Relaxed point defects in Be2N6Mg3Mo2 (P-3m1)

Each is one defect in a periodic cell, named by the atoms that it adds and removes. Nearby atoms may have rearranged, and its site needn't be the most stable one. Unless it was free, the lattice is the bulk crystal's, which may come from another functional.

Mg in place of one N atom (Be18Mg28Mo18N53, charge +2, atomic moments summing to 0.6 μB), loosely relaxed in r2SCAN:
117
Lattice="8.7523 0 0 4.3761 7.5797 0 0 0 15.586" pbc="T T T"
Be 2.839 0.039 0.56
Be 4.526 0.947 0.636
Be 7.215 0.857 0.569
Be 8.703 3.431 0.571
Be 7.27 5.707 0.642
Be 10.195 5.91 0.627
Be 2.913 3.385 0.654
Be 5.826 3.379 0.657
Be 4.369 5.897 0.653
Mg 0.972 1.116 0.814
N 2.96 1.636 1.126
N 5.869 1.715 1.133
N 4.362 4.218 1.137
N 7.286 4.161 1.124
N 10.178 4.184 1.133
N 5.904 6.716 1.116
N 8.659 6.791 1.095
N 11.675 6.772 1.132
Mg 5.835 0.023 2.598
Mg 4.387 2.543 2.593
Mg 7.306 2.515 2.585
Mg 5.821 5.031 2.599
Mg 8.732 5.037 2.596
Mg 11.66 5.058 2.571
Mg 2.895 0.011 2.783
Mg 10.221 2.621 2.755
Mg 13.044 7.526 2.762
N 1.436 0.856 3.936
N 4.378 0.861 3.908
N 7.264 0.859 3.928
N 2.932 3.39 3.912
N 5.83 3.371 3.902
N 8.725 3.385 3.924
N 4.366 5.877 3.911
N 7.281 5.885 3.907
N 10.195 5.907 3.888
Mo 2.906 1.695 5.22
Mo 5.819 1.694 5.207
Mo 8.735 1.695 5.222
Mo 4.37 4.217 5.204
Mo 7.276 4.214 5.205
Mo 10.198 4.226 5.207
Mo 5.819 6.741 5.22
Mo 8.74 6.742 5.199
Mo 11.646 6.74 5.208
N 4.364 0.849 6.486
N 7.274 0.85 6.491
N 1.447 0.852 6.5
N 2.907 3.384 6.486
N 5.819 3.377 6.484
N 8.738 3.386 6.491
N 4.358 5.901 6.487
N 7.281 5.903 6.485
N 10.193 5.907 6.481
Mg 2.898 0.01 7.816
Mg 5.814 0.011 7.815
Mg 8.731 0.01 7.816
Mg 4.357 2.537 7.814
Mg 7.273 2.538 7.814
Mg 10.191 2.539 7.816
Mg 5.814 5.063 7.813
Mg 8.731 5.064 7.814
Mg 11.65 5.064 7.814
N 2.892 1.697 9.137
N 5.807 1.696 9.135
N 8.725 1.696 9.137
N 4.35 4.224 9.136
N 7.266 4.224 9.134
N 10.186 4.224 9.137
N 5.809 6.748 9.137
N 8.727 6.749 9.139
N 11.642 6.747 9.137
Mo 1.433 0.857 10.415
Mo 4.349 0.858 10.415
Mo 7.268 0.856 10.413
Mo 2.895 3.386 10.415
Mo 5.806 3.385 10.411
Mo 8.726 3.385 10.412
Mo 4.35 5.91 10.416
Mo 7.268 5.91 10.415
Mo 10.186 5.907 10.417
N 2.894 1.701 11.703
N 5.796 1.696 11.7
N 8.72 1.701 11.699
N 4.346 4.226 11.706
N 7.261 4.235 11.698
N 10.187 4.228 11.705
N 5.808 6.746 11.703
N 11.64 6.746 11.706
N 8.724 6.752 11.712
Mg 7.236 2.562 12.93
Mg 2.885 0.022 12.984
Mg 5.812 0.014 12.987
Mg 8.723 0.009 12.97
Mg 4.347 2.556 12.992
Mg 10.191 2.552 12.967
Mg 5.798 5.068 12.991
Mg 8.731 5.07 12.984
Mg 11.648 5.068 13.009
N 1.423 0.869 14.38
N 7.238 0.859 14.392
N 5.809 3.39 14.427
N 8.716 3.423 14.387
N 4.353 5.912 14.449
N 4.35 0.862 14.457
N 2.897 3.391 14.451
N 7.271 5.92 14.455
N 10.197 5.911 14.461
Be 8.621 1.767 14.681
Be 2.878 1.748 14.843
Be 5.825 1.736 14.838
Be 7.247 4.189 14.838
Be 5.765 6.736 14.839
Be 4.354 4.221 14.909
Be 10.197 4.219 14.886
Be 8.761 6.727 14.857
Be 11.656 6.74 14.887

Mg in place of one N atom (Be18Mg28Mo18N53, charge -2, atomic moments summing to 0.6 μB), loosely relaxed in r2SCAN:
117
Lattice="8.7523 0 0 4.3761 7.5797 0 0 0 15.586" pbc="T T T"
Be 4.401 0.872 0.611
Be 7.269 0.874 0.609
Be 2.954 3.377 0.612
Be 8.72 3.378 0.613
Be 4.391 5.86 0.609
Be 7.284 5.863 0.612
Be 10.211 5.896 0.63
Be 1.46 0.844 0.744
Be 5.838 3.372 0.668
N 2.94 1.696 1.073
N 5.831 1.685 1.099
N 8.719 1.697 1.071
N 4.375 4.206 1.099
N 7.288 4.206 1.101
N 10.206 4.232 1.07
N 5.83 6.701 1.071
N 8.769 6.721 1.07
N 11.642 6.72 1.068
Mg 10.215 2.752 2.427
Mg 7.493 7.47 2.424
Mg 12.923 7.462 2.409
Mg 5.834 0.013 2.574
Mg 4.361 2.518 2.588
Mg 7.309 2.518 2.59
Mg 2.928 5.046 2.574
Mg 8.741 5.047 2.575
Mg 5.835 5.071 2.591
Mg 1.44 0.827 3.718
N 4.388 0.838 3.855
N 7.291 0.839 3.859
N 2.92 3.384 3.857
N 5.838 3.372 3.878
N 8.752 3.386 3.869
N 4.371 5.895 3.861
N 7.308 5.889 3.869
N 10.213 5.898 3.855
Mo 5.831 1.668 5.18
Mo 4.36 4.215 5.182
Mo 7.304 4.216 5.188
Mo 10.213 4.215 5.178
Mo 8.758 6.738 5.178
Mo 11.663 6.734 5.175
Mo 3.005 1.736 5.268
Mo 8.656 1.744 5.276
Mo 5.838 6.62 5.278
N 1.462 0.845 6.505
N 4.424 0.806 6.509
N 7.244 0.805 6.505
N 2.908 3.43 6.509
N 5.835 3.369 6.471
N 8.77 3.438 6.507
N 4.316 5.873 6.505
N 7.363 5.877 6.507
N 10.215 5.898 6.468
Mg 2.919 0.001 7.763
Mg 8.751 0 7.761
Mg 1.459 2.528 7.763
Mg 4.376 2.527 7.76
Mg 7.294 2.527 7.759
Mg 5.835 5.053 7.758
Mg 8.767 5.062 7.786
Mg 11.658 5.059 7.786
Mg 10.211 7.567 7.785
N 2.918 1.685 9.141
N 5.834 1.686 9.144
N 8.747 1.685 9.141
N 4.378 4.208 9.144
N 7.288 4.208 9.145
N 5.833 6.732 9.14
N 11.667 6.736 9.15
N 10.209 4.21 9.151
N 8.751 6.736 9.151
Mo 1.458 0.842 10.42
Mo 4.376 0.845 10.425
Mo 7.294 0.844 10.425
Mo 2.919 3.368 10.425
Mo 5.834 3.369 10.426
Mo 8.75 3.368 10.424
Mo 4.377 5.895 10.424
Mo 7.292 5.895 10.424
Mo 10.211 5.895 10.43
N 2.915 1.683 11.714
N 5.834 1.684 11.717
N 8.751 1.683 11.714
N 4.375 4.21 11.717
N 7.292 4.21 11.717
N 10.209 4.207 11.717
N 5.833 6.737 11.714
N 8.749 6.738 11.717
N 11.67 6.737 11.717
Mg 0.004 0.003 13.034
Mg 2.916 0.004 13.035
Mg 5.837 0.002 13.032
Mg 1.461 2.525 13.035
Mg 4.374 2.527 13.031
Mg 7.299 2.527 13.032
Mg 2.919 5.055 13.032
Mg 5.837 5.058 13.032
Mg 8.755 5.055 13.032
N 1.462 0.845 14.424
N 4.383 0.846 14.422
N 7.293 0.846 14.422
N 2.923 3.375 14.422
N 5.839 3.372 14.426
N 8.753 3.375 14.422
N 4.378 5.895 14.422
N 7.299 5.895 14.422
N 10.214 5.899 14.414
Be 2.902 1.675 14.911
Be 5.831 1.696 14.898
Be 8.763 1.675 14.911
Be 4.385 4.201 14.898
Be 7.281 4.203 14.899
Be 10.208 4.213 14.901
Be 8.753 6.734 14.9
Be 11.663 6.733 14.901
Be 5.832 6.751 14.911

Mg in place of one Mo atom (Be18Mg28Mo17N54, charge -2), loosely relaxed in r2SCAN:
117
Lattice="8.7523 0 0 4.3761 7.5797 0 0 0 15.586" pbc="T T T"
Be 1.457 0.846 0.679
Be 4.378 0.847 0.666
Be 7.298 0.846 0.68
Be 2.914 3.368 0.674
Be 5.842 3.368 0.675
Be 8.754 3.368 0.679
Be 4.378 5.904 0.675
Be 7.293 5.896 0.665
Be 10.216 5.896 0.666
N 2.915 1.681 1.12
N 5.828 1.682 1.12
N 8.748 1.681 1.127
N 4.371 4.207 1.125
N 7.287 4.209 1.119
N 10.207 4.209 1.12
N 5.831 6.732 1.119
N 8.748 6.735 1.123
N 11.665 6.732 1.12
Mg 5.838 0.002 2.561
Mg 8.752 0.018 2.616
Mg 4.372 2.526 2.562
Mg 7.307 2.516 2.616
Mg 10.191 2.514 2.615
Mg 5.833 5.052 2.563
Mg 8.75 5.052 2.558
Mg 11.667 5.051 2.562
Mg 7.291 7.578 2.559
N 1.513 0.807 3.863
N 4.378 0.841 3.866
N 7.249 0.816 3.854
N 2.914 3.368 3.862
N 5.832 3.37 3.869
N 8.747 3.433 3.861
N 4.375 5.895 3.868
N 7.296 5.898 3.868
N 10.212 5.9 3.866
Mo 2.922 1.658 5.157
Mo 5.825 1.656 5.156
Mg 8.748 1.679 5.158
Mo 4.363 4.206 5.159
Mo 7.301 4.226 5.16
Mo 10.184 4.225 5.154
Mo 5.848 6.729 5.162
Mo 8.75 6.734 5.155
Mo 11.644 6.74 5.159
N 4.379 0.841 6.447
N 5.833 3.369 6.445
N 4.374 5.895 6.447
N 7.3 5.899 6.445
N 10.212 5.898 6.447
N 1.516 0.81 6.451
N 7.249 0.818 6.458
N 2.913 3.369 6.452
N 8.752 3.435 6.451
Mg 8.754 0.023 7.7
Mg 7.312 2.518 7.702
Mg 10.191 2.515 7.706
Mg 2.916 0.002 7.759
Mg 5.842 0.004 7.755
Mg 4.374 2.527 7.756
Mg 5.836 5.054 7.752
Mg 8.754 5.051 7.759
Mg 11.668 5.052 7.758
N 2.915 1.686 9.131
N 5.832 1.686 9.128
N 8.75 1.683 9.124
N 4.376 4.209 9.127
N 7.287 4.21 9.129
N 10.209 4.206 9.133
N 5.828 6.732 9.129
N 8.753 6.735 9.123
N 11.671 6.737 9.128
Mo 1.456 0.841 10.408
Mo 4.377 0.841 10.413
Mo 7.297 0.846 10.41
Mo 2.919 3.372 10.413
Mo 5.84 3.368 10.412
Mo 8.744 3.366 10.409
Mo 4.371 5.898 10.412
Mo 7.29 5.898 10.412
Mo 10.219 5.895 10.412
N 2.914 1.684 11.71
N 5.833 1.683 11.711
N 8.751 1.683 11.709
N 4.376 4.21 11.711
N 7.291 4.212 11.712
N 10.206 4.208 11.71
N 5.831 6.736 11.711
N 8.751 6.734 11.71
N 11.668 6.739 11.712
Mg 2.918 0.002 13.048
Mg 5.837 0.003 13.049
Mg 1.46 2.528 13.049
Mg 7.296 2.528 13.049
Mg 2.919 5.055 13.049
Mg 8.754 5.054 13.049
Mg 0.002 0.003 13.05
Mg 4.378 2.529 13.051
Mg 5.836 5.055 13.051
N 1.461 0.846 14.447
N 4.379 0.845 14.445
N 7.298 0.846 14.447
N 2.921 3.372 14.446
N 5.838 3.372 14.446
N 8.756 3.372 14.447
N 4.379 5.899 14.446
N 7.298 5.9 14.445
N 10.214 5.899 14.445
Be 2.913 1.683 14.936
Be 5.834 1.683 14.936
Be 8.75 1.683 14.939
Be 4.373 4.209 14.938
Be 7.291 4.207 14.936
Be 10.207 4.207 14.936
Be 5.831 6.737 14.936
Be 8.75 6.736 14.933
Be 11.668 6.737 14.936

Mg in place of one Mo atom (Be18Mg28Mo17N54, charge -1, atomic moments summing to 0.9 μB), loosely relaxed in r2SCAN:
117
Lattice="8.7523 0 0 4.3761 7.5797 0 0 0 15.586" pbc="T T T"
Be 1.457 0.846 0.671
Be 4.378 0.847 0.659
Be 7.298 0.846 0.67
Be 2.913 3.368 0.668
Be 5.842 3.368 0.667
Be 8.753 3.367 0.672
Be 4.378 5.904 0.666
Be 7.291 5.896 0.659
Be 10.215 5.896 0.659
N 2.914 1.681 1.126
N 5.828 1.682 1.124
N 8.748 1.681 1.131
N 4.372 4.208 1.13
N 7.287 4.209 1.125
N 10.207 4.208 1.126
N 5.831 6.732 1.124
N 8.748 6.735 1.13
N 11.665 6.732 1.123
Mg 2.914 0 2.541
Mg 5.836 0.001 2.542
Mg 4.374 2.527 2.543
Mg 2.916 5.051 2.544
Mg 5.831 5.051 2.548
Mg 8.75 5.051 2.54
Mg 8.748 0.016 2.591
Mg 7.306 2.513 2.592
Mg 10.192 2.515 2.595
N 1.507 0.799 3.866
N 4.377 0.848 3.879
N 7.241 0.809 3.86
N 2.922 3.371 3.869
N 5.839 3.363 3.875
N 8.741 3.434 3.869
N 4.374 5.905 3.877
N 7.299 5.899 3.876
N 10.212 5.897 3.876
Mo 2.915 1.671 5.159
Mo 5.819 1.66 5.159
Mg 8.749 1.679 5.159
Mo 4.376 4.211 5.158
Mo 7.323 4.235 5.159
Mo 10.196 4.216 5.159
Mo 5.874 6.747 5.16
Mo 8.751 6.738 5.158
Mo 11.636 6.733 5.159
N 4.378 0.848 6.437
N 2.923 3.371 6.447
N 5.84 3.363 6.441
N 8.742 3.435 6.448
N 4.374 5.905 6.439
N 7.3 5.899 6.439
N 10.213 5.897 6.44
N 1.508 0.8 6.451
N 7.242 0.81 6.457
Mg 8.749 0.019 7.729
Mg 7.308 2.515 7.728
Mg 10.193 2.516 7.726
Mg 2.915 0.002 7.778
Mg 5.839 0.003 7.777
Mg 4.376 2.529 7.776
Mg 2.918 5.052 7.774
Mg 5.832 5.052 7.771
Mg 8.752 5.052 7.779
N 2.915 1.685 9.128
N 5.832 1.686 9.129
N 8.749 1.684 9.124
N 4.373 4.21 9.126
N 7.287 4.207 9.129
N 10.211 4.208 9.128
N 5.83 6.733 9.129
N 8.749 6.737 9.124
N 11.669 6.732 9.13
Mo 1.456 0.843 10.412
Mo 4.378 0.845 10.417
Mo 7.293 0.841 10.412
Mo 2.916 3.367 10.414
Mo 5.834 3.37 10.415
Mo 8.753 3.37 10.412
Mo 4.378 5.898 10.415
Mo 7.291 5.893 10.417
Mo 10.21 5.896 10.417
N 2.914 1.682 11.707
N 5.833 1.684 11.708
N 8.749 1.683 11.704
N 4.373 4.21 11.708
N 7.291 4.208 11.708
N 10.209 4.209 11.707
N 5.833 6.737 11.708
N 8.749 6.736 11.708
N 11.668 6.735 11.708
Mg 0.001 0.002 13.048
Mg 2.918 0.002 13.048
Mg 5.837 0.002 13.047
Mg 1.459 2.528 13.047
Mg 4.377 2.529 13.049
Mg 7.295 2.528 13.048
Mg 2.919 5.054 13.049
Mg 5.835 5.055 13.049
Mg 8.753 5.054 13.047
N 1.461 0.846 14.449
N 4.379 0.845 14.448
N 7.297 0.846 14.449
N 2.92 3.372 14.449
N 5.838 3.372 14.448
N 8.755 3.371 14.449
N 4.379 5.899 14.448
N 7.298 5.899 14.448
N 10.213 5.899 14.448
Be 2.912 1.682 14.932
Be 5.834 1.683 14.932
Be 8.749 1.683 14.933
Be 4.373 4.209 14.934
Be 7.291 4.207 14.932
Be 10.207 4.207 14.932
Be 5.831 6.737 14.932
Be 8.749 6.736 14.929
Be 11.668 6.737 14.932

Mg in place of one Mo atom (Be18Mg28Mo17N54, charge -3, atomic moments summing to 0.8 μB), loosely relaxed in r2SCAN:
117
Lattice="8.7523 0 0 4.3761 7.5797 0 0 0 15.586" pbc="T T T"
Be 1.457 0.846 0.684
Be 4.378 0.846 0.669
Be 7.298 0.846 0.685
Be 2.913 3.367 0.679
Be 5.842 3.367 0.679
Be 8.754 3.367 0.684
Be 4.377 5.905 0.679
Be 7.293 5.896 0.668
Be 10.214 5.896 0.669
N 2.914 1.681 1.111
N 5.828 1.682 1.111
N 8.748 1.681 1.114
N 4.371 4.207 1.117
N 7.287 4.209 1.11
N 10.208 4.208 1.11
N 5.831 6.731 1.11
N 8.748 6.734 1.112
N 11.665 6.732 1.11
Mg 2.914 0.001 2.575
Mg 5.837 0.001 2.576
Mg 8.751 0.024 2.637
Mg 4.373 2.523 2.574
Mg 7.314 2.513 2.636
Mg 10.184 2.512 2.635
Mg 5.837 5.055 2.575
Mg 8.751 5.05 2.574
Mg 11.664 5.053 2.574
N 1.504 0.812 3.844
N 7.251 0.818 3.839
N 8.749 3.426 3.847
N 4.379 0.84 3.853
N 2.921 3.372 3.852
N 5.829 3.377 3.856
N 4.378 5.886 3.858
N 7.298 5.9 3.86
N 10.209 5.9 3.852
Mo 2.917 1.672 5.159
Mo 5.829 1.68 5.159
Mg 8.747 1.68 5.159
Mo 4.367 4.202 5.157
Mo 7.292 4.222 5.157
Mo 10.202 4.219 5.16
Mo 5.841 6.731 5.157
Mo 8.75 6.734 5.16
Mo 11.66 6.733 5.158
N 1.505 0.812 6.469
N 4.38 0.842 6.458
N 7.251 0.817 6.473
N 2.923 3.372 6.46
N 5.829 3.378 6.456
N 8.749 3.427 6.466
N 4.379 5.886 6.454
N 7.296 5.899 6.452
N 10.211 5.9 6.459
Mg 2.916 0.004 7.743
Mg 5.839 0.004 7.742
Mg 8.752 0.025 7.683
Mg 4.376 2.524 7.746
Mg 7.316 2.514 7.683
Mg 10.186 2.513 7.686
Mg 5.838 5.055 7.745
Mg 8.753 5.051 7.744
Mg 11.667 5.053 7.745
N 2.914 1.685 9.136
N 5.835 1.687 9.134
N 8.747 1.682 9.132
N 4.373 4.21 9.134
N 7.288 4.206 9.136
N 10.211 4.208 9.135
N 5.83 6.736 9.136
N 8.75 6.738 9.131
N 11.67 6.733 9.134
Mo 1.452 0.846 10.412
Mo 4.381 0.848 10.414
Mo 7.295 0.84 10.412
Mo 2.914 3.368 10.414
Mo 5.835 3.368 10.413
Mo 8.753 3.365 10.41
Mo 4.378 5.901 10.413
Mo 7.291 5.892 10.413
Mo 10.212 5.896 10.414
N 2.915 1.682 11.713
N 5.836 1.684 11.715
N 8.748 1.684 11.713
N 4.374 4.21 11.713
N 7.292 4.208 11.714
N 10.208 4.209 11.714
N 5.834 6.737 11.714
N 8.749 6.737 11.712
N 11.668 6.735 11.715
Mg 0.002 0.002 13.048
Mg 2.918 0.002 13.048
Mg 5.837 0.002 13.047
Mg 1.459 2.528 13.048
Mg 4.378 2.529 13.049
Mg 7.296 2.528 13.05
Mg 2.919 5.054 13.049
Mg 5.836 5.055 13.049
Mg 8.753 5.055 13.047
N 1.461 0.846 14.44
N 4.379 0.845 14.439
N 7.297 0.846 14.441
N 2.921 3.372 14.44
N 5.838 3.372 14.441
N 8.755 3.372 14.44
N 4.379 5.898 14.44
N 7.297 5.899 14.439
N 10.214 5.899 14.439
Be 2.912 1.682 14.937
Be 5.834 1.683 14.937
Be 8.749 1.682 14.939
Be 4.373 4.209 14.939
Be 7.291 4.207 14.936
Be 10.207 4.207 14.936
Be 5.831 6.737 14.936
Be 8.749 6.735 14.934
Be 11.668 6.737 14.936

Be in place of one N atom (Be19Mg27Mo18N53, charge +1), loosely relaxed in r2SCAN:
117
Lattice="8.7523 0 0 4.3761 7.5797 0 0 0 15.586" pbc="T T T"
Be 4.391 0.855 0.642
Be 7.293 0.854 0.645
Be 2.936 3.377 0.642
Be 8.748 3.377 0.645
Be 4.386 5.889 0.645
Be 7.297 5.889 0.646
Be 10.218 5.9 0.647
Be 1.465 0.847 0.682
Be 5.841 3.372 0.655
N 2.92 1.684 1.135
N 5.836 1.685 1.126
N 8.754 1.683 1.14
N 4.378 4.209 1.127
N 7.293 4.209 1.129
N 10.212 4.219 1.124
N 5.836 6.736 1.141
N 8.76 6.732 1.125
N 11.664 6.733 1.127
Mg 5.839 0.007 2.53
Mg 4.377 2.526 2.539
Mg 7.295 2.526 2.538
Mg 10.223 2.638 2.492
Mg 2.925 5.052 2.531
Mg 5.836 5.052 2.538
Mg 8.751 5.052 2.531
Mg 7.397 7.535 2.494
Mg 13.036 7.528 2.5
N 4.418 0.848 3.877
N 7.263 0.852 3.882
N 2.943 3.401 3.879
N 5.84 3.371 3.895
N 8.74 3.39 3.889
N 4.369 5.865 3.884
N 7.305 5.874 3.889
N 10.215 5.898 3.882
Be 1.48 0.858 4.007
Mo 2.992 1.721 5.169
Mo 5.827 1.672 5.179
Mo 8.661 1.714 5.171
Mo 4.365 4.207 5.178
Mo 7.296 4.212 5.174
Mo 10.216 4.211 5.162
Mo 5.819 6.632 5.173
Mo 8.757 6.74 5.163
Mo 11.663 6.734 5.17
N 1.458 0.838 6.383
N 10.207 5.891 6.426
N 4.402 0.814 6.463
N 7.269 0.822 6.468
N 2.907 3.402 6.459
N 5.835 3.367 6.458
N 8.756 3.395 6.451
N 4.349 5.881 6.468
N 7.319 5.883 6.453
Mg 1.456 2.521 7.767
Mg 4.372 2.522 7.785
Mg 7.289 2.524 7.789
Mg 5.832 5.046 7.79
Mg 8.75 5.05 7.793
Mg 11.667 5.052 7.796
Mg 4.374 7.576 7.772
Mg 7.29 7.577 7.769
Mg 10.211 7.574 7.797
N 2.91 1.678 9.128
N 5.831 1.681 9.139
N 8.751 1.679 9.13
N 4.373 4.205 9.139
N 7.29 4.206 9.138
N 10.208 4.206 9.137
N 5.831 6.735 9.13
N 8.75 6.733 9.138
N 11.664 6.732 9.138
Mo 1.461 0.842 10.413
Mo 4.377 0.843 10.416
Mo 7.295 0.842 10.416
Mo 2.919 3.368 10.416
Mo 5.836 3.369 10.42
Mo 8.755 3.368 10.416
Mo 4.378 5.895 10.416
Mo 7.295 5.897 10.416
Mo 10.212 5.894 10.421
N 2.914 1.681 11.701
N 5.833 1.68 11.703
N 8.752 1.681 11.701
N 4.374 4.208 11.703
N 7.292 4.208 11.702
N 10.209 4.206 11.704
N 5.833 6.736 11.701
N 8.749 6.735 11.704
N 11.669 6.735 11.704
Mg 0.005 0.002 13.049
Mg 2.92 0.002 13.049
Mg 1.462 2.527 13.049
Mg 4.379 2.528 13.05
Mg 7.299 2.528 13.05
Mg 2.921 5.055 13.05
Mg 5.839 5.056 13.05
Mg 8.756 5.055 13.05
Mg 5.839 0.002 13.05
N 4.382 0.848 14.45
N 2.925 3.372 14.45
N 5.842 3.374 14.446
N 10.218 5.9 14.446
N 1.466 0.847 14.453
N 7.303 0.848 14.451
N 8.759 3.371 14.451
N 4.385 5.902 14.451
N 7.299 5.901 14.451
Be 2.912 1.68 14.923
Be 5.837 1.689 14.921
Be 8.761 1.679 14.924
Be 4.382 4.208 14.921
Be 7.291 4.208 14.921
Be 10.212 4.211 14.92
Be 5.836 6.746 14.925
Be 8.753 6.737 14.921
Be 11.672 6.737 14.921

Be in place of one N atom (Be19Mg27Mo18N53, charge +3), loosely relaxed in r2SCAN:
117
Lattice="8.7523 0 0 4.3761 7.5797 0 0 0 15.586" pbc="T T T"
Be 7.122 0.74 0.628
Be 1.543 0.672 0.668
Be 4.408 0.8 0.67
Be 3.037 3.444 0.729
Be 5.823 3.365 0.679
Be 8.662 3.545 0.663
Be 4.367 5.888 0.682
Be 7.291 5.894 0.684
Be 10.191 5.935 0.672
N 2.844 1.718 1.101
N 10.204 4.137 1.097
N 7.265 4.208 1.147
N 8.735 6.725 1.146
N 5.817 1.681 1.152
N 4.391 4.218 1.155
N 5.816 6.711 1.151
N 11.659 6.72 1.151
Mg 1.473 2.533 2.649
Mg 4.38 2.52 2.617
Mg 7.231 2.534 2.623
Mg 5.819 5.045 2.597
Mg 8.724 5.061 2.626
Mg 11.668 5.06 2.619
Mg 4.352 7.518 2.629
Mg 7.285 7.554 2.621
Mg 10.193 7.568 2.621
N 1.441 0.836 3.875
N 4.36 0.837 3.885
N 7.29 0.841 3.881
N 2.912 3.367 3.89
N 5.819 3.37 3.899
N 8.738 3.355 3.872
N 4.367 5.879 3.903
N 7.277 5.887 3.894
N 10.2 5.885 3.885
Mo 2.907 1.674 5.187
Mo 5.818 1.676 5.183
Mo 8.74 1.677 5.181
Mo 4.363 4.198 5.193
Mo 7.282 4.206 5.185
Mo 10.192 4.206 5.186
Mo 5.822 6.726 5.187
Mo 8.736 6.725 5.184
Mo 11.654 6.732 5.186
N 1.446 0.836 6.46
N 4.366 0.834 6.462
N 7.283 0.839 6.461
N 2.902 3.362 6.463
N 5.827 3.362 6.466
N 8.74 3.361 6.461
N 4.363 5.889 6.464
N 7.283 5.889 6.466
N 10.199 5.89 6.463
Mg 4.363 2.518 7.803
Mg 7.282 2.519 7.803
Mg 10.197 2.518 7.802
Mg 5.822 5.046 7.804
Mg 8.74 5.044 7.802
Mg 11.656 5.045 7.804
Mg 7.28 7.573 7.802
Mg 10.199 7.573 7.802
Mg 13.114 7.572 7.801
N 2.901 1.675 9.143
N 5.823 1.675 9.14
N 8.738 1.673 9.143
N 4.361 4.202 9.142
N 7.28 4.2 9.143
N 10.195 4.2 9.143
N 5.818 6.73 9.142
N 8.737 6.728 9.14
N 11.656 6.729 9.138
Mo 1.445 0.834 10.424
Mo 4.367 0.838 10.417
Mo 7.284 0.832 10.42
Mo 2.906 3.363 10.419
Mo 5.822 3.362 10.42
Mo 8.74 3.358 10.421
Mo 4.361 5.891 10.418
Mo 7.277 5.888 10.416
Mo 10.203 5.889 10.416
N 2.906 1.671 11.724
N 5.824 1.67 11.715
N 8.733 1.672 11.732
N 4.359 4.202 11.719
N 7.284 4.2 11.722
N 10.194 4.206 11.723
N 5.82 6.731 11.724
N 8.742 6.729 11.707
N 11.651 6.733 11.717
Mg 4.384 2.522 12.979
Mg 7.263 2.522 12.989
Mg 10.202 2.523 12.959
Mg 5.822 5.045 12.999
Mg 8.731 5.07 12.983
Mg 11.669 5.062 12.98
Mg 7.299 7.551 12.981
Mg 10.195 7.57 13.007
Mg 13.108 7.557 12.991
N 4.395 0.824 14.453
N 7.269 0.829 14.5
N 1.446 0.901 14.536
N 2.864 3.337 14.509
N 8.793 3.331 14.533
N 5.824 3.365 14.456
N 4.368 5.889 14.456
N 7.285 5.892 14.46
N 10.204 5.918 14.453
Be 3.043 1.614 14.867
Be 8.641 1.626 14.888
Be 5.809 1.704 14.904
Be 4.388 4.216 14.918
Be 7.229 4.222 14.92
Be 10.216 4.348 14.868
Be 5.815 6.673 14.916
Be 8.729 6.721 14.912
Be 11.674 6.701 14.905
Be 1.505 2.537 15.576

Be in place of one N atom (Be19Mg27Mo18N53, charge -1), loosely relaxed in r2SCAN:
117
Lattice="8.7523 0 0 4.3761 7.5797 0 0 0 15.586" pbc="T T T"
Be 1.461 0.844 0.678
Be 4.377 0.844 0.672
Be 7.297 0.844 0.672
Be 2.918 3.37 0.671
Be 5.837 3.371 0.671
Be 8.756 3.37 0.671
Be 4.378 5.899 0.672
Be 7.296 5.899 0.671
Be 10.213 5.898 0.662
N 2.914 1.681 1.134
N 5.831 1.681 1.128
N 8.748 1.681 1.134
N 4.372 4.208 1.128
N 7.29 4.208 1.128
N 10.207 4.209 1.124
N 5.831 6.734 1.134
N 8.749 6.734 1.125
N 11.665 6.734 1.125
Mg 8.757 5.056 2.547
Mg 11.662 5.056 2.546
Mg 10.21 7.572 2.546
Mg 0.002 0.001 2.578
Mg 2.912 0 2.576
Mg 1.457 2.522 2.576
Mg 4.372 2.524 2.561
Mg 7.295 2.525 2.559
Mg 5.834 5.055 2.559
N 1.46 0.844 3.893
N 4.402 0.819 3.858
N 7.268 0.822 3.86
N 2.909 3.405 3.857
N 5.838 3.372 3.861
N 8.765 3.407 3.857
N 4.345 5.885 3.86
N 7.332 5.887 3.857
N 10.214 5.898 3.871
Mo 5.829 1.667 5.146
Mo 4.36 4.213 5.147
Mo 7.3 4.213 5.147
Mo 2.974 1.717 5.166
Mo 8.688 1.724 5.162
Mo 10.211 4.221 5.165
Mo 5.837 6.659 5.162
Mo 8.761 6.732 5.165
Mo 11.659 6.731 5.166
Be 1.457 0.84 6.349
N 5.838 3.371 6.445
N 4.418 0.845 6.46
N 7.258 0.847 6.457
N 2.94 3.406 6.46
N 8.732 3.408 6.456
N 4.361 5.862 6.457
N 7.317 5.859 6.455
N 10.212 5.897 6.467
Mg 5.836 0.004 7.776
Mg 4.373 2.525 7.764
Mg 7.298 2.526 7.765
Mg 10.212 2.626 7.802
Mg 2.921 5.052 7.776
Mg 5.836 5.057 7.765
Mg 8.751 5.052 7.778
Mg 7.38 7.532 7.802
Mg 13.043 7.531 7.805
N 2.912 1.681 9.14
N 5.832 1.683 9.145
N 8.752 1.679 9.142
N 4.374 4.208 9.145
N 7.291 4.209 9.146
N 5.831 6.739 9.142
N 11.657 6.73 9.149
N 10.21 4.221 9.151
N 8.761 6.731 9.151
Mo 1.46 0.843 10.43
Mo 4.377 0.845 10.433
Mo 7.291 0.846 10.433
Mo 2.92 3.368 10.433
Mo 5.835 3.369 10.429
Mo 8.751 3.368 10.432
Mo 4.378 5.892 10.432
Mo 7.292 5.896 10.432
Mo 10.212 5.897 10.435
N 2.916 1.683 11.723
N 5.832 1.685 11.723
N 8.75 1.683 11.722
N 4.375 4.208 11.723
N 7.29 4.209 11.721
N 10.209 4.209 11.724
N 5.832 6.736 11.723
N 8.75 6.736 11.724
N 11.668 6.736 11.724
Mg 0.002 0.002 13.064
Mg 2.918 0.002 13.064
Mg 5.837 0.002 13.065
Mg 1.46 2.528 13.064
Mg 4.378 2.528 13.066
Mg 7.295 2.528 13.065
Mg 2.919 5.055 13.065
Mg 5.837 5.055 13.065
Mg 8.754 5.055 13.064
N 1.462 0.846 14.459
N 4.379 0.846 14.455
N 7.298 0.846 14.455
N 2.921 3.371 14.455
N 5.838 3.372 14.455
N 8.756 3.371 14.455
N 4.38 5.899 14.455
N 7.296 5.899 14.455
N 10.215 5.899 14.452
Be 2.914 1.682 14.943
Be 5.832 1.683 14.943
Be 8.751 1.682 14.943
Be 4.374 4.209 14.942
Be 7.291 4.209 14.943
Be 10.209 4.208 14.94
Be 5.832 6.736 14.943
Be 8.749 6.736 14.94
Be 11.669 6.736 14.94
